Relaxed structures: amorphous Si59Al31Ca10 oxide

A learned potential made each cell by melting and quenching, and DFT then relaxed it at 0 K.

A cell of the glass, with its volume free (Al12Ca4O66Si22), relaxed in r2SCAN+rVV10:
104
Lattice="11.5655 0 0 0 11.5655 0 0 0 11.5655" pbc="T T T"
O 4.008 4.643 0.047
O 1.074 5.783 0.131
O 10.105 5.521 0.297
Al 9.919 2.271 0.48
O 11.527 3.24 0.595
O 3.967 2.104 0.65
Si 4.365 6.094 0.698
O 3.241 7.177 0.823
O 8.694 1.07 0.863
Ca 1.444 1.418 1.002
Al 1.513 7.327 0.958
O 2.161 10.635 1.114
Si 8.739 11.057 1.103
O 7.561 5.966 1.331
O 7.248 10.582 1.51
O 4.697 10.322 1.552
Al 9.192 5.329 1.727
O 9.172 3.523 1.809
Si 4.125 2.065 2.308
O 4.935 5.757 2.26
Si 6.067 9.866 2.302
Si 3.287 10.727 2.269
O 9.687 10.766 2.422
O 6.261 8.31 2.537
O 3.14 0.788 2.62
O 1.054 7.669 2.597
Al 6.476 6.604 2.656
O 5.617 1.789 2.762
O 3.42 3.376 2.836
O 9.649 6.303 3.057
Al 9.131 2.69 3.319
O 10.529 1.575 3.411
Al 3.865 4.903 3.531
Si 9.607 0.257 3.621
O 8.169 1.133 3.629
O 3.224 9.982 3.673
O 2.497 5.847 3.758
O 5.946 10.664 3.808
Al 6.449 0.852 3.907
O 7.1 5.857 4.046
Si 1.463 7.021 4.037
Si 10.145 6.806 4.498
O 8.661 3.674 4.643
O 0.099 6.374 4.717
O 9.961 8.427 4.768
Al 4.496 9.897 4.838
O 4.782 4.619 4.943
O 9.562 11.062 5.035
Si 8.018 5.118 5.106
O 1.965 7.995 5.228
O 4.988 8.389 5.437
O 6.267 1.453 5.55
O 9.212 6.068 5.624
Si 10.289 9.74 5.624
O 0.244 10.102 5.887
O 4.476 11.104 6.114
O 7.061 4.571 6.328
Si 5.418 4.853 6.361
Al 1.375 8.918 6.524
Si 5.738 0.371 6.64
Ca 8.164 2.547 6.735
Si 5.602 7.873 6.827
O 7.172 8.226 6.904
O 5.261 6.305 7.002
O 7.061 11.16 7.082
O 9.559 9.617 7.18
O 4.822 3.749 7.395
O 2.628 9.584 7.539
Al 7.725 9.664 7.638
O 5.063 1.171 7.926
O 9.753 3.411 7.855
O 0.254 8.433 7.873
O 4.956 8.622 8.139
Si 5.313 2.699 8.487
Si 10.646 9.354 8.457
Ca 3.145 11.514 8.475
Si 3.422 8.628 8.685
O 6.902 2.845 8.774
O 2.716 7.245 8.887
O 10.912 10.832 9.076
O 11.447 1.854 9.181
Si 10.482 3.2 9.217
O 7.808 9.789 9.343
Ca 0.733 6.872 9.565
O 9.983 8.418 9.601
O 4.325 2.754 9.765
O 11.382 4.455 9.826
O 3.393 9.715 9.94
Si 11.548 0.453 10.008
O 1.536 11.532 10.229
Al 7.58 3.572 10.254
O 7.642 5.3 10.259
O 9.294 2.935 10.439
Si 8.684 9.027 10.429
O 7.939 7.816 11.138
Al 2.05 9.927 11.069
O 1.091 8.496 11.236
Si 4.723 3.226 11.285
Si 7.206 6.405 11.314
O 6.317 3.217 11.423
O 5.62 6.686 11.425
O 11.035 0.825 11.495
Si 11.449 4.734 11.489
O 9.262 10.078 11.507

A cell of the glass, with its volume free (Al12Ca3O65Si22), relaxed in r2SCAN+rVV10:
102
Lattice="11.439 0 0 0 11.439 0 0 0 11.439" pbc="T T T"
O 0.972 4.142 0.169
O 9.089 7.683 0.335
O 9.742 4.532 0.395
O 3.653 6.159 0.547
Si 8.201 4.9 0.813
Si 4.271 9.705 0.861
O 7.231 3.676 1.215
O 2.752 2.691 1.364
Ca 4.742 4.192 1.409
O 1.03 9.907 1.403
O 3.478 8.644 1.796
O 5.039 10.782 1.757
Si 8.982 7.345 1.942
Al 3.082 6.907 1.979
O 8.258 5.896 2.101
Ca 10.468 10.883 2.417
O 6.213 1.552 2.488
O 0.325 2.747 2.543
O 8.046 8.535 2.529
O 9.192 1.968 2.619
Al 7.562 2.629 2.625
Si 1.88 2.275 2.729
O 10.373 7.287 2.707
O 1.607 7.481 2.755
Al 1.918 9.25 2.84
Si 5.766 0.105 2.995
O 3.523 5.542 3.073
O 1.929 0.749 3.181
Si 10.489 2.372 3.536
O 7.088 10.721 3.482
Al 0.266 6.866 3.713
O 2.608 3.217 3.848
O 0.525 9.948 3.793
Si 7.893 9.385 3.912
O 7.217 3.649 3.98
Si 2.522 4.804 4.136
O 3.107 9.553 4.115
O 10.941 0.962 4.215
O 1.025 5.369 4.226
O 4.745 0.228 4.253
O 9.406 9.783 4.336
Al 0.983 0.067 4.603
O 10.175 3.547 4.566
O 7.104 8.553 5.036
Si 3.755 10.653 5.05
Al 10.911 9.305 5.143
O 7.667 5.994 5.224
Si 7.122 4.481 5.307
O 0.118 7.697 5.256
O 2.456 0.05 5.717
O 3.032 5.005 5.686
O 5.605 4.437 5.882
Si 7.521 7.394 6.105
Al 10.003 3.942 6.226
O 0.152 10.538 6.176
O 4.612 10.063 6.304
O 8.11 3.774 6.519
Si 4.166 4.292 6.627
Ca 1.239 6.317 6.718
O 8.944 7.801 6.746
O 10.532 5.474 6.828
O 3.817 2.763 6.944
O 6.343 7.144 7.165
Al 1.523 10.845 7.185
O 10.612 2.739 7.305
Al 4.821 1.653 7.743
Al 9.965 6.835 7.785
O 6.432 2.142 7.852
O 4.168 5.214 7.945
O 2.575 9.643 7.877
Si 4.128 10.096 7.871
Si 7.444 3.366 8.061
O 1.263 0.707 8.233
Al 5.717 5.981 8.245
O 4.307 0.19 8.362
O 0.091 7.497 8.376
O 6.761 4.682 8.6
O 5.055 9.176 8.801
Si 10.26 2.858 8.855
O 8.649 2.934 9.024
O 9.175 6.541 9.281
O 2.168 6.343 9.374
O 10.934 4.208 9.475
Si 0.803 0.971 9.713
O 5.044 6.745 9.743
O 10.769 1.638 9.781
Si 0.879 7.238 9.782
O 7.24 8.149 9.901
Si 5.645 8.278 9.974
Al 3.553 5.776 10.266
O 1.897 1.945 10.409
Si 8.294 7.06 10.478
O 1.364 8.568 10.545
O 0.652 11.077 10.606
O 3.537 4.003 10.688
O -0.001 6.398 10.871
Si 11.084 4.826 10.957
O 7.471 5.771 11.091
Si 2.253 3.209 11.303
Si 1.556 9.96 11.322
O 3.142 10.377 11.337
O 5.312 8.859 11.423

A cell of the glass, with its volume free (Al10Ca4O61Si21), relaxed in r2SCAN+rVV10:
96
Lattice="11.1181 0 0 0 11.1181 0 0 0 11.1181" pbc="T T T"
Al 10.641 6.523 0.013
O 7.222 7.509 0.012
Al 8.4 3.826 0.142
O 3.053 6.44 0.114
O 0.438 2.564 0.393
O 9.765 7.985 0.364
O 2.005 8.849 0.364
Si 2.377 10.418 0.801
O 1.014 0.086 0.917
Si 3.607 5.071 0.856
O 6.406 9.918 0.958
Si 2.22 7.446 1.088
O 2.329 4.225 1.356
O 0.783 6.601 1.371
Al 8.395 7.686 1.429
Si 1.138 3.176 1.67
O 8.648 3.219 1.709
O 4.538 5.549 2.094
O 3.344 10.367 2.081
O 8.173 6.189 2.289
O 11.069 4.158 2.473
O 2.976 7.573 2.5
Si 6.494 9.321 2.461
O 5.599 7.951 2.565
O 8.053 8.885 2.701
O 1.644 2.176 2.802
Si 9.575 3.413 2.965
Si 4.43 6.931 2.991
Al 4.456 -0.001 3.095
Al 0.509 5.862 3.092
O 5.924 10.396 3.513
O 9.94 2.011 3.648
O 10.25 6.751 3.684
O 4.008 1.481 3.761
Si 8.755 6.031 3.783
Si 2.439 1.631 4.085
O 9 4.432 4.077
O 1.734 5.648 4.214
O 1.895 0.084 4.363
O 4.379 6.646 4.562
Ca 9.275 8.696 4.936
O 8.009 6.729 5.009
O 10.449 10.96 4.991
Si 9.789 1.365 5.125
O 2.185 2.567 5.343
O 8.23 1.05 5.418
Al 2.974 5.943 5.355
O 0.721 8.89 5.449
Si 0.851 10.541 5.387
O 10.485 2.227 6.238
O 3.57 4.614 6.318
O 2.428 7.157 6.604
Si 2.743 3.282 6.701
Si 0.968 7.837 6.727
Si 7.449 0.788 6.805
Ca 6.991 6.008 6.83
O 1.27 11.083 6.845
O 6.245 1.856 6.872
O 10.819 6.843 6.881
O 6.784 10.445 6.851
O 8.943 8.99 7.13
O 3.695 2.18 7.447
O 6.325 7.997 7.396
Si 7.424 9.157 7.646
Al 10.985 3.085 7.663
O 1.509 3.581 7.656
O 10.018 4.52 7.845
O 8.46 0.917 8.068
Si 5.151 1.957 8.058
O 0.933 8.801 8.055
Si 10.187 6.054 8.207
Ca 4.268 7.605 8.215
Si 1.582 10.301 8.217
O 3.191 10.043 8.313
O 8.61 6.506 8.581
O 5.667 3.194 8.928
O 5.542 5.835 8.855
O 5.151 0.612 8.979
O 10.656 2.054 9.061
O 7.615 9.466 9.265
Si 9.158 1.477 9.419
O 0.005 6.547 9.458
Ca 9.935 9.344 9.483
Si 4.2 10.547 9.512
O 0.874 10.922 9.465
Si 5.573 4.529 9.783
O 4.97 9.152 9.823
O 8.272 2.602 10.089
Al 7.897 6.205 10.164
O 9.642 0.322 10.468
Al 6.551 9.066 10.585
Al 0.23 0.967 10.702
O 6.958 4.757 10.653
O 3.337 11.069 10.751
O 4.398 4.254 10.858
O 9.311 5.352 11.008

A cell of the glass, with its volume free (Al12Ca4O66Si22), relaxed in r2SCAN+rVV10:
104
Lattice="11.2735 0 0 0 11.2735 0 0 0 11.2735" pbc="T T T"
O 9.421 1.384 0.118
O 0.532 2.608 0.098
O 7.27 11.203 0.067
Al 11.091 0.987 0.248
Si 0.919 9.412 0.209
Si 0.362 4.187 0.503
O 5.498 6.427 0.841
Si 7.374 9.787 0.864
O 2.226 9.873 0.915
O 8.864 9.17 0.982
Al 3.869 10.211 0.993
Si 4.155 7.281 1.062
Al 2.114 2.103 1.23
O 1.87 4.118 1.331
O 10.525 4.927 1.3
O 11.214 8.806 1.355
O 2.799 6.551 1.511
O 0.891 0.749 1.647
O 4.478 8.647 1.901
Si 9.924 9.377 2.215
Si 2.513 5.205 2.4
O 6.92 9.963 2.417
O 4.492 11.049 2.38
O 3.137 2.171 2.588
O 9.965 10.982 2.553
O 3.987 4.829 2.942
Al 5.347 9.657 3.127
Al 0.168 0.536 3.22
Al 4.256 1.209 3.417
O 9.725 8.498 3.521
Ca 8.141 1.072 3.558
O 11.199 2.221 3.604
O 1.494 5.556 3.597
O 5.933 1.571 3.929
O 5.937 6.264 4.148
Si 4.619 5.344 4.361
O 7.821 3.177 4.733
O 4.943 9.548 4.777
O 0.25 10.959 4.77
O 3.645 0.597 4.936
O 3.53 6.386 4.987
Si 10.924 2.643 5.128
Si 1.944 6.023 5.115
O 7.386 8.14 5.147
Al 8.973 8.731 5.058
Al 6.167 2.792 5.165
O 5.034 4.067 5.217
O 10.255 4.101 5.268
Si 6.879 6.659 5.411
O 8.895 10.491 5.35
O 8.172 5.676 5.487
O 9.772 1.507 5.564
Si 8.693 4.165 5.717
O 1.078 7.231 5.693
Si 4.129 10.567 5.72
Si 10.321 11.239 5.799
O 1.973 4.697 6.027
O 0.853 2.396 6.169
O 2.803 9.886 6.397
O 9.737 8.124 6.627
O 6.246 2.186 6.899
Si 1.985 3.328 6.878
O 6.078 6.502 6.852
O 3.339 2.523 6.992
O 5.037 11.051 7.029
Al 0.172 7.666 7.091
O 8.554 3.632 7.225
Ca 7.812 0.032 7.413
Al 4.654 1.521 7.439
O 10.42 11.006 7.372
O 7.523 9.14 7.948
Si 2.297 9.793 7.903
Si 8.744 8.096 8.048
O 0.774 9.199 7.957
O 0.208 6.284 8.13
Al 7.23 3.081 8.194
Si 6.696 6.046 8.301
O 8.255 6.567 8.259
O 1.469 3.828 8.354
O 3.189 8.582 8.593
O 6.456 4.528 8.699
O 2.529 11.101 8.846
Si 1.149 5.287 8.946
Al 10.53 10.139 8.94
Ca 5.494 9.204 9.061
O 4.655 1.43 9.155
O 9.859 8.486 9.161
O 7.598 1.781 9.322
O 2.539 6.11 9.295
O 9.029 10.992 9.405
O 6 6.96 9.499
Si 2.638 7.622 9.802
Si 3.592 0.556 9.952
Si 8.326 0.78 10.383
O 0.462 5.082 10.403
O 1.226 8.156 10.461
O 0.139 10.62 10.591
O 4.415 10.57 10.643
O 3.817 7.879 10.862
O 2.833 1.318 11.116
Si 6.621 7.004 11.061
O 8.027 6.381 11.198
O 6.55 8.688 11.239
Ca 10.106 6.734 11.263

A cell of the glass, with its volume free (Al12Ca3O65Si22), relaxed in r2SCAN+rVV10:
102
Lattice="11.2074 0 0 0 11.2074 0 0 0 11.2074" pbc="T T T"
Si 0.931 2.94 0.224
Si 8.337 3.949 0.26
O 1.109 7.261 0.312
O 6.584 9.12 0.31
Si 0.144 8.538 0.365
O 0.808 10.076 0.462
O 0.813 1.308 0.567
O 6.991 4.64 0.903
Si 5.792 5.752 1.179
O 7.596 0.785 1.308
O 0.556 4 1.375
O 9.164 3.416 1.511
Al 1.283 0.048 1.817
O 4.748 1.508 1.763
O 10.499 8.508 1.794
Si 5.975 8.615 1.773
O 6.469 7.052 1.909
O 4.352 8.522 1.869
O 4.849 4.854 2.195
Ca 6.424 2.734 2.317
O 2.974 10.671 2.285
Al 10.418 3.877 2.579
Si 3.699 0.919 2.726
O 2.206 1.727 2.728
Ca 0.47 6.739 2.748
O 6.4 9.73 2.81
Al 7.556 11.016 2.784
O 1.947 8.202 2.859
Si 3.249 9.055 2.947
Si 10.402 9.544 3.137
O 0.304 10.711 3.085
O 8.989 10.222 3.208
O 9.834 5.344 3.461
O 2.618 4.281 3.576
Si 4.21 4.739 3.693
Si 1.726 2.912 3.819
O 0.16 3.094 3.79
O 7.199 1.158 3.871
O 8.133 3.542 4.075
O 4.087 0.828 4.297
O 5.031 3.473 4.332
O 10.638 8.461 4.334
O 4.48 6.083 4.513
O 3.682 9.311 4.475
Si 8.662 5.029 4.585
O 7.387 5.975 4.751
Si 7.92 2.133 4.925
O 2.136 2.307 5.281
O 9.361 1.651 5.386
Si 3.355 1.342 5.628
Al 5.87 6.209 5.596
Al 5.528 3.235 6.001
Al 11.099 8.303 5.98
Al 3.02 9.515 6.041
O 9.314 4.825 6.09
O 7.027 2.463 6.203
O 11.193 6.625 6.317
O 11.075 0.15 6.428
O 1.353 9.186 6.42
O 3.135 0.045 6.605
O 4.4 2.051 6.679
O 5.467 4.808 6.702
Si 9.873 1.101 6.799
O 5.904 7.481 6.773
Si 10.265 5.626 7.11
O 3.791 8.963 7.458
O 10.317 8.96 7.489
O 8.639 0.347 7.588
Al 0.441 10.237 7.579
O 5.963 11.032 7.701
O 10.365 2.292 7.778
Al 4.421 0.58 7.863
Si 4.827 7.86 7.905
O 11.134 4.713 8.101
O 9.263 6.506 8.229
O 1.798 2.871 8.36
Al 5.181 5.099 8.436
Si 7.386 11.035 8.43
O 4.103 6.506 8.465
Si 0.218 3.185 8.561
O 6.856 5.232 8.914
Al 9.432 8.374 8.877
O 7.885 9.462 8.95
O 4.17 3.9 9.123
O 0.736 10.991 9.058
O 3.722 1.282 9.265
O 5.52 8.471 9.251
Si 3.091 2.758 9.391
Si 8.182 5.898 9.393
O 7.11 0.427 9.893
Si 6.866 8.62 10.042
O 7.945 7.38 10.054
O 11.129 3.063 10.157
O 10.386 8.637 10.278
O 9.021 5.03 10.458
Ca 2.917 6.242 10.517
Al 0.042 0.092 10.568
O 7.922 2.627 10.663
O 9.582 0.439 10.753
O 2.443 3.199 10.865
Si 8.12 1.034 11.019
O 4.98 6.138 11.095

A cell of the glass, with its volume free (Al10Ca4O61Si21), relaxed in r2SCAN+rVV10:
96
Lattice="10.8433 0 0 0 10.8433 0 0 0 10.8433" pbc="T T T"
Al 7.82 2.847 0.07
Ca 2.647 0.353 0.335
O 9.59 0.302 0.574
Si 2.508 3.098 0.55
O 2.778 4.695 0.7
O 1.069 2.447 0.809
O 6.19 2.629 0.81
O 5.112 9.465 1.187
Si 10.393 7.069 1.337
O 4.144 6.771 1.402
O 1.162 7.027 1.449
O 3.537 2.386 1.631
O 8.649 3.392 1.553
O 9.835 8.485 1.91
Si 5.125 2.852 1.957
Si 3.668 5.336 1.954
Al 10.195 10.178 1.972
O 1.184 10.353 1.981
O 9.911 5.662 2.069
O 4.936 4.43 2.317
Al 4.552 8.254 2.262
Si 9.455 4.214 2.672
O 2.853 8.544 2.874
Al 1.826 7.05 3.044
O 2.622 5.452 3.206
Si 2.153 9.977 3.208
O 3.417 0.133 3.286
O 9.946 0.396 3.315
O 5.316 2.054 3.34
O 10.657 3.123 3.258
O 5.409 8.007 3.697
Si 10.191 1.725 4.146
O 8.83 4.528 4.147
Si 4.331 1.156 4.235
O 0.605 7.471 4.172
Ca 1.733 3.699 4.646
O 1.378 9.93 4.699
O 8.799 2.083 4.906
O 5.403 0.31 5.09
O 3.142 1.868 5.11
O 3.24 7.267 5.088
Si 4.883 7.571 5.129
O 0.635 1.686 5.166
Si 0.405 8.571 5.312
Si 8.396 3.572 5.425
O 5.346 6.094 5.526
O 6.831 3.973 5.597
O 9.77 8.79 5.826
Al 1.898 0.593 5.9
O 7.928 6.456 5.895
Si 6.688 5.497 6.176
O 5.21 8.751 6.197
Si 5.03 10.342 6.427
O 1.66 5.465 6.532
Si 2.484 6.923 6.485
O 1.343 8.103 6.571
O 3.426 10.628 6.647
Al 8.758 7.68 6.794
O 9.028 3.723 6.906
O 0.966 10.785 7.275
O 3.418 7.2 7.732
O 5.941 10.832 7.678
O 6.355 5.373 7.751
O 9.828 6.869 7.937
O 7.579 8.37 7.866
Si 1.449 5.034 8.17
Ca 2.604 9.241 8.178
O 5.283 2.408 8.446
O 0.255 4.059 8.513
O 2.94 4.56 8.509
Al 9.381 3.673 8.593
Si 0.099 10.494 8.597
O 9.392 10.78 8.597
Si 5.837 1.006 8.949
Al 4.197 3.544 9.134
O 1.26 6.419 9.075
O 0.389 8.908 9.052
Si 10.717 7.334 9.165
Si 6.621 5.253 9.315
Si 7.073 8.166 9.35
O 5.422 8.407 9.47
O 7.797 4.135 9.573
O 0.857 0.524 9.775
O 7.24 1.185 9.798
O 5.179 4.814 9.936
Ca 3.512 6.591 9.916
O 7.164 6.64 9.93
O 4.799 0.187 9.959
O 3.098 2.5 10.032
O 9.453 2.509 9.956
Al 8.452 10.738 10.054
O 3.154 9.103 10.345
O 7.687 9.243 10.37
Si 4.733 9.464 10.478
O 10.026 7.018 10.583
Al 10.678 1.599 10.754
